Relaxed crystal structures

Pb4O2(SO4)(OH)2 (P-1), relaxed in r2SCAN+rVV10:
{"group": "P-1", "cell": {"a": 6.316, "b": 7.4, "c": 10.263, "alpha": 74.94, "beta": 79.34, "gamma": 87.72}, "sites": [["Pb", "2i", 0.1775, 0.0034, 0.1804], ["Pb", "2i", 0.2306, 0.4896, 0.1768], ["Pb", "2i", 0.2297, 0.6136, 0.5327], ["Pb", "2i", 0.2476, 0.117, 0.5059], ["H", "2i", 0.1337, 0.7126, 0.8368], ["H", "2i", 0.4584, 0.8386, 0.788], ["S", "2i", 0.2956, 0.2329, 0.8258], ["O", "2i", 0.0409, 0.7446, 0.7692], ["O", "2i", 0.113, 0.8986, 0.414], ["O", "2i", 0.1249, 0.3051, 0.7414], ["O", "2i", 0.1399, 0.417, 0.407], ["O", "2i", 0.2638, 0.3135, 0.9453], ["O", "2i", 0.2784, 0.0263, 0.8693], ["O", "2i", 0.3999, 0.2025, 0.2475], ["O", "2i", 0.4902, 0.7091, 0.2618]]}

Y2O2S (P-3m1), relaxed in r2SCAN+rVV10:
{"group": "P-3m1", "cell": {"a": 3.781, "c": 6.581}, "sites": [["Y", "2d", "1/3", "2/3", 0.2826], ["O", "2d", "1/3", "2/3", 0.6294], ["S", "1a", 0, 0, 0]]}

Ac2O2S (P-3m1), relaxed in r2SCAN+rVV10:
{"group": "P-3m1", "cell": {"a": 4.197, "c": 7.176}, "sites": [["Ac", "2d", "1/3", "2/3", 0.279], ["O", "2d", "1/3", "2/3", 0.6274], ["S", "1a", 0, 0, 0]]}

HgSO4 (Pmn21), relaxed in r2SCAN+rVV10:
{"group": "Pmn2_1", "cell": {"a": 6.624, "b": 4.739, "c": 4.803}, "sites": [["Hg", "2a", 0, 0.1757, 0.25], ["S", "2a", 0, 0.673, 0.7386], ["O", "2a", 0, 0.7141, 0.0435], ["O", "2a", 0, 0.3645, 0.6891], ["O", "4b", 0.1776, 0.8088, 0.6033]]}

Ac4O5S (P-3m1), relaxed in r2SCAN+rVV10:
{"group": "P-3m1", "cell": {"a": 4.144, "c": 13.394}, "sites": [["Ac", "2d", "1/3", "2/3", 0.151], ["Ac", "2d", "1/3", "2/3", 0.6113], ["O", "2d", "1/3", "2/3", 0.3387], ["O", "2d", "1/3", "2/3", 0.7979], ["O", "1b", 0, 0, 0.5], ["S", "1a", 0, 0, 0]]}

CdSO4 (Pmn21), relaxed in r2SCAN+rVV10:
{"group": "Pmn2_1", "cell": {"a": 6.577, "b": 4.659, "c": 4.69}, "sites": [["Cd", "2a", 0, 0.1446, 0.25], ["S", "2a", 0, 0.6622, 0.7351], ["O", "2a", 0, 0.6984, 0.0486], ["O", "2a", 0, 0.3508, 0.6789], ["O", "4b", 0.1795, 0.8025, 0.6026]]}

LaAcO2S (P3m1), relaxed in r2SCAN+rVV10:
{"group": "P3m1", "cell": {"a": 4.123, "c": 7.055}, "sites": [["Ac", "1b", "1/3", "2/3", 0.286], ["La", "1c", "2/3", "1/3", 0.7268], ["O", "1b", "1/3", "2/3", 0.6412], ["O", "1c", "2/3", "1/3", 0.3866], ["S", "1a", 0, 0, 0.0005]]}
